Relaxed structures: I4/m Ta4N5(100) on Im-3m W(110)

2 cells of Ta4N5(100) on 8 of W(110), with [010] along [3-31]; the film is strained by +1.4% and −4.7% in the plane and +1.5% along its normal. The learned potential PET-MAD placed the film on the substrate, for up to three pairs of terminations. DFT then relaxed up to 6 Å on each side of the interface, with the rest of the substrate held and the rest of the film rigid, and the same atoms of each slab alone.

The interface (40 N, 32 Ta and 48 W atoms), relaxed in r2SCAN+rVV10:
120
Lattice="-4.5594 5.1584 0 -6.3832 -5.1584 0 0 0 40.32" pbc="T T F"
W -5.47 -3.866 7.109
W -9.118 -1.287 7.109
W -6.382 -1.287 7.109
W -3.647 -1.287 7.109
W -7.294 1.292 7.109
W -4.559 1.292 7.109
W -1.823 1.292 7.109
W -5.47 3.871 7.109
W -6.382 -5.157 9.26
W -7.294 -2.578 9.26
W -4.558 -2.578 9.26
W -8.206 0.001 9.26
W -5.47 0.001 9.26
W -2.734 0.001 9.26
W -6.382 2.58 9.26
W -3.646 2.58 9.26
W -5.471 -3.869 11.488
W -9.119 -1.29 11.488
W -6.383 -1.29 11.488
W -3.647 -1.29 11.488
W -7.295 1.29 11.488
W -4.559 1.29 11.488
W -1.824 1.29 11.488
W -5.471 3.869 11.488
W -6.379 -5.151 13.717
W -7.296 -2.576 13.727
W -4.556 -2.577 13.737
W -8.195 0.001 13.722
W -5.468 -0.006 13.723
W -2.739 0.003 13.722
W -6.378 2.581 13.727
W -3.655 2.586 13.714
W -9.125 -1.274 15.932
W -1.834 1.295 15.922
W -5.478 3.887 15.927
W -5.459 -3.865 15.952
W -6.381 -1.291 15.987
W -3.651 -1.302 15.973
W -7.273 1.282 15.969
W -4.571 1.273 15.955
W -7.321 -2.607 18.147
W -3.722 2.56 18.073
W -6.41 -5.082 18.159
W -4.527 -2.59 18.247
W -8.205 0.014 18.22
W -2.694 0.053 18.225
W -6.377 2.667 18.151
W -5.365 -0.086 18.265
N -5.03 2.73 20.102
Ta -9.639 -1.296 20.348
N -8.168 0.065 20.364
Ta -6.676 1.398 20.373
Ta -6.76 -1.51 20.507
N -5.289 -0.069 20.567
Ta -3.606 1.169 20.621
Ta -7.134 -4.295 20.836
Ta -3.906 -1.567 20.894
N -8.384 -2.723 21.004
N -5.555 -2.864 21.583
N -2.341 -0.298 21.623
N -10.464 -0.419 22.148
N -7.306 2.206 22.204
Ta -5.483 3.231 22.282
Ta -8.688 0.664 22.378
N -4.22 1.739 22.811
N -7.359 -0.773 22.856
N -7.561 -3.67 23.617
Ta -6.144 -2.17 23.586
N -4.377 -1.09 23.567
Ta -2.941 0.39 23.602
N -6.08 3.926 24.275
N -4.744 -3.784 24.356
Ta -10.806 -0.001 24.398
Ta -7.63 2.572 24.38
Ta -7.885 -0.248 24.825
Ta -4.684 2.312 24.789
N -9.454 -1.576 25.098
N -6.256 1.017 25.109
Ta -8.017 -3.19 25.655
Ta -4.826 -0.611 25.655
N -6.56 -1.732 25.756
N -3.369 0.847 25.756
N -6.736 -4.629 26.394
N -3.544 -2.049 26.394
N -8.288 0.218 27.028
N -5.096 2.797 27.028
Ta -10.019 -0.911 27.131
Ta -6.828 1.668 27.131
N -8.588 -2.534 27.689
N -5.396 0.045 27.689
Ta -6.955 -1.289 27.926
Ta -3.763 1.291 27.926
Ta -7.198 -4.106 28.373
Ta -4.006 -1.527 28.373
N -5.558 -2.86 28.468
N -2.366 -0.281 28.468
Ta -8.746 0.718 29.104
Ta -5.554 3.297 29.104
N -10.439 -0.45 29.212
N -7.248 2.13 29.212
N -7.44 -0.744 29.868
N -4.248 1.835 29.868
Ta -6.125 -2.231 30.549
Ta -2.933 0.348 30.549
N -7.579 -3.687 30.618
N -4.388 -1.108 30.618
N -9.249 1.306 31.176
N -6.057 3.885 31.176
Ta -7.862 -0.258 31.704
Ta -4.67 2.322 31.704
Ta -10.829 0.005 31.755
Ta -7.637 2.584 31.755
N -9.489 -1.478 32.271
N -6.298 1.101 32.271
Ta -8.124 -3.095 32.509
Ta -4.933 -0.515 32.509
N -6.633 -1.668 32.642
N -3.441 0.911 32.642
N -6.96 -4.454 33.306
N -3.768 -1.875 33.306

The strained slab of I4/m Ta4N5(100) alone (40 N and 32 Ta atoms), relaxed in r2SCAN+rVV10:
72
Lattice="-4.5594 5.1584 0 -6.3832 -5.1584 0 0 0 26.88" pbc="T T F"
N -8.228 0.278 6.782
N -5.036 2.857 6.782
Ta -9.846 -1.003 7.083
Ta -6.654 1.575 7.083
N -8.425 -2.595 7.228
N -5.234 -0.016 7.228
Ta -6.935 -1.172 7.731
Ta -3.744 1.407 7.731
Ta -7.142 -4.032 8.2
Ta -3.95 -1.453 8.2
N -5.559 -2.723 8.304
N -2.368 -0.144 8.303
Ta -8.756 0.885 8.841
Ta -5.565 3.465 8.84
N -10.287 -0.482 9.033
N -7.096 2.098 9.032
N -7.396 -0.693 9.591
N -4.204 1.886 9.591
N -7.451 -3.679 10.286
N -4.259 -1.1 10.285
Ta -6.109 -2.093 10.376
Ta -2.917 0.487 10.376
N -9.18 1.371 10.943
N -5.988 3.95 10.943
Ta -10.721 0.028 11.194
Ta -7.53 2.607 11.195
Ta -7.761 -0.257 11.543
Ta -4.569 2.322 11.543
N -9.363 -1.525 11.855
N -6.171 1.054 11.855
Ta -7.918 -3.17 12.406
Ta -4.727 -0.59 12.406
N -6.461 -1.712 12.508
N -3.27 0.867 12.508
N -6.637 -4.608 13.145
N -3.445 -2.029 13.145
N -8.189 0.238 13.779
N -4.997 2.817 13.779
Ta -9.92 -0.89 13.882
Ta -6.729 1.689 13.882
N -8.489 -2.513 14.441
N -5.298 0.066 14.441
Ta -6.856 -1.268 14.677
Ta -3.665 1.311 14.677
Ta -7.099 -4.086 15.124
Ta -3.907 -1.506 15.124
N -5.459 -2.84 15.22
N -2.268 -0.261 15.22
Ta -8.647 0.738 15.855
Ta -5.455 3.317 15.855
N -10.341 -0.429 15.964
N -7.149 2.15 15.964
N -7.341 -0.724 16.619
N -4.149 1.856 16.619
Ta -6.026 -2.211 17.3
Ta -2.834 0.368 17.3
N -7.481 -3.666 17.369
N -4.289 -1.087 17.369
N -9.15 1.327 17.927
N -5.958 3.906 17.927
Ta -7.763 -0.237 18.456
Ta -10.73 0.025 18.506
Ta -4.571 2.342 18.456
Ta -7.539 2.604 18.506
N -9.391 -1.458 19.022
N -6.199 1.121 19.022
Ta -8.025 -3.074 19.26
Ta -4.834 -0.495 19.26
N -6.534 -1.648 19.393
N -3.342 0.931 19.393
N -6.861 -4.433 20.057
N -3.67 -1.854 20.057

The interface (40 N, 32 Ta and 48 W atoms), relaxed in r2SCAN+rVV10:
120
Lattice="-4.5594 5.1584 0 -6.3832 -5.1584 0 0 0 40.32" pbc="T T F"
W -5.47 -3.866 7.278
W -9.118 -1.287 7.278
W -6.382 -1.287 7.278
W -3.647 -1.287 7.278
W -7.294 1.292 7.278
W -4.559 1.292 7.278
W -1.823 1.292 7.278
W -5.47 3.871 7.278
W -6.382 -5.157 9.429
W -7.294 -2.578 9.429
W -4.558 -2.578 9.429
W -8.206 0.001 9.429
W -5.47 0.001 9.429
W -2.734 0.001 9.429
W -6.382 2.58 9.429
W -3.646 2.58 9.429
W -5.471 -3.869 11.657
W -9.119 -1.29 11.657
W -6.383 -1.29 11.657
W -3.647 -1.29 11.657
W -7.295 1.29 11.657
W -4.559 1.29 11.657
W -1.824 1.29 11.657
W -5.471 3.869 11.657
W -7.293 -2.58 13.888
W -4.554 -2.567 13.893
W -10.935 0.004 13.882
W -8.196 0.002 13.886
W -5.465 -0.002 13.91
W -2.742 0.008 13.901
W -6.385 2.579 13.891
W -3.645 2.579 13.887
W -5.458 -3.844 16.074
W -9.089 -1.294 16.11
W -7.293 1.296 16.132
W -1.835 1.286 16.128
W -5.487 3.876 16.074
W -6.397 -1.265 16.164
W -3.651 -1.288 16.181
W -4.546 1.283 16.154
W -10.881 0.009 18.127
W -4.611 -2.489 18.343
W -6.354 2.645 18.3
W -3.683 2.572 18.299
W -7.317 -2.616 18.386
W -8.224 0.043 18.411
W -5.494 0.035 18.407
W -2.743 0.103 18.519
N -3.155 -1.815 19.715
N -0.817 0.61 19.802
N -5.198 2.866 20.44
Ta -9.969 -0.991 20.58
N -8.417 0.325 20.598
Ta -6.805 1.542 20.588
Ta -6.99 -1.308 20.768
N -5.47 0.072 21.02
Ta -3.868 1.41 21.191
N -8.7 -2.413 21.355
Ta -4.119 -1.443 21.377
Ta -7.419 -3.951 21.647
N -5.753 -2.672 21.918
N -2.58 -0.174 22.021
N -10.633 -0.296 22.535
N -7.484 2.311 22.545
Ta -5.667 3.346 22.629
Ta -8.829 0.746 22.726
N -7.527 -0.649 23.197
N -4.395 1.886 23.251
N -7.726 -3.554 23.928
N -4.551 -0.981 23.932
Ta -6.333 -2.009 23.959
Ta -3.123 0.486 23.993
N -1.69 -1.123 24.636
N -4.912 -3.671 24.672
Ta -6.405 -5.05 24.757
Ta -3.24 -2.489 24.758
Ta -8.055 -0.133 25.206
Ta -4.875 2.448 25.206
N -9.616 -1.46 25.465
N -6.424 1.119 25.465
Ta -8.183 -3.087 26.022
Ta -4.991 -0.507 26.022
N -6.726 -1.629 26.123
N -3.534 0.95 26.123
N -6.902 -4.525 26.761
N -3.71 -1.946 26.761
N -8.453 0.321 27.394
N -5.262 2.9 27.394
Ta -10.185 -0.808 27.497
Ta -6.993 1.772 27.497
N -8.754 -2.434 28.043
N -5.562 0.146 28.043
Ta -7.106 -1.201 28.283
Ta -3.915 1.378 28.283
Ta -7.384 -3.989 28.694
Ta -4.192 -1.41 28.694
N -5.712 -2.782 28.925
N -2.52 -0.203 28.925
Ta -8.85 0.757 29.525
Ta -5.658 3.336 29.525
N -10.601 -0.343 29.562
N -7.409 2.236 29.562
N -7.53 -0.713 30.232
N -4.339 1.866 30.232
N -7.802 -3.528 30.896
N -4.611 -0.949 30.896
Ta -6.235 -2.204 30.985
Ta -3.043 0.375 30.985
Ta -10.878 0.003 31.582
Ta -7.687 2.582 31.582
N -4.816 -3.756 31.707
N -1.625 -1.177 31.707
Ta -7.986 -0.198 32.09
Ta -4.795 2.381 32.09
N -9.65 -1.401 32.558
N -6.458 1.179 32.558
Ta -8.322 -2.954 32.803
Ta -5.13 -0.375 32.803
N -6.721 -1.666 33.081
N -3.529 0.913 33.081

The strained slab of I4/m Ta4N5(100) alone (40 N and 32 Ta atoms), relaxed in r2SCAN+rVV10:
72
Lattice="-4.5594 5.1584 0 -6.3832 -5.1584 0 0 0 26.88" pbc="T T F"
N -6.625 -4.641 6.864
N -3.433 -2.062 6.864
N -8.308 0.309 7.437
N -5.117 2.888 7.437
Ta -10.006 -0.85 7.589
Ta -6.814 1.729 7.589
N -8.624 -2.481 7.895
N -5.432 0.098 7.894
Ta -7.298 -3.957 8.419
Ta -4.107 -1.378 8.418
Ta -7.093 -1.094 8.411
Ta -3.901 1.486 8.411
N -5.677 -2.689 8.958
N -2.485 -0.109 8.958
N -10.562 -0.263 9.515
N -7.37 2.316 9.515
Ta -8.796 0.826 9.555
Ta -5.605 3.405 9.554
N -7.485 -0.637 10.286
N -4.294 1.942 10.286
N -7.669 -3.518 10.896
N -4.478 -0.939 10.896
Ta -6.157 -2.127 10.992
Ta -2.966 0.452 10.992
N -4.805 -3.686 11.624
N -1.613 -1.107 11.624
Ta -6.364 -5.013 11.786
Ta -3.172 -2.433 11.786
Ta -7.995 -0.086 12.209
Ta -4.803 2.494 12.209
N -9.533 -1.434 12.447
N -6.341 1.146 12.447
Ta -8.1 -3.06 13.003
Ta -4.909 -0.481 13.003
N -6.643 -1.602 13.105
N -3.452 0.977 13.105
N -6.819 -4.498 13.742
N -3.627 -1.919 13.742
N -8.371 0.348 14.376
N -5.179 2.927 14.376
Ta -10.102 -0.781 14.479
Ta -6.911 1.799 14.479
N -8.671 -2.407 15.024
N -5.48 0.173 15.024
Ta -7.024 -1.174 15.264
Ta -3.832 1.405 15.264
Ta -7.301 -3.963 15.676
Ta -4.11 -1.383 15.676
N -5.629 -2.755 15.906
N -2.438 -0.176 15.906
N -10.518 -0.316 16.543
Ta -8.767 0.784 16.507
N -7.327 2.263 16.543
Ta -5.575 3.363 16.507
N -7.447 -0.687 17.214
N -4.256 1.893 17.214
N -7.72 -3.501 17.878
N -4.528 -0.922 17.878
Ta -6.152 -2.177 17.967
Ta -2.961 0.402 17.967
Ta -10.796 0.03 18.563
Ta -7.604 2.609 18.563
N -4.733 -3.729 18.689
N -1.542 -1.15 18.689
Ta -7.904 -0.172 19.071
Ta -4.712 2.408 19.071
N -9.567 -1.374 19.539
N -6.375 1.205 19.539
Ta -8.239 -2.927 19.785
Ta -5.047 -0.348 19.785
N -6.638 -1.639 20.062
N -3.447 0.94 20.062
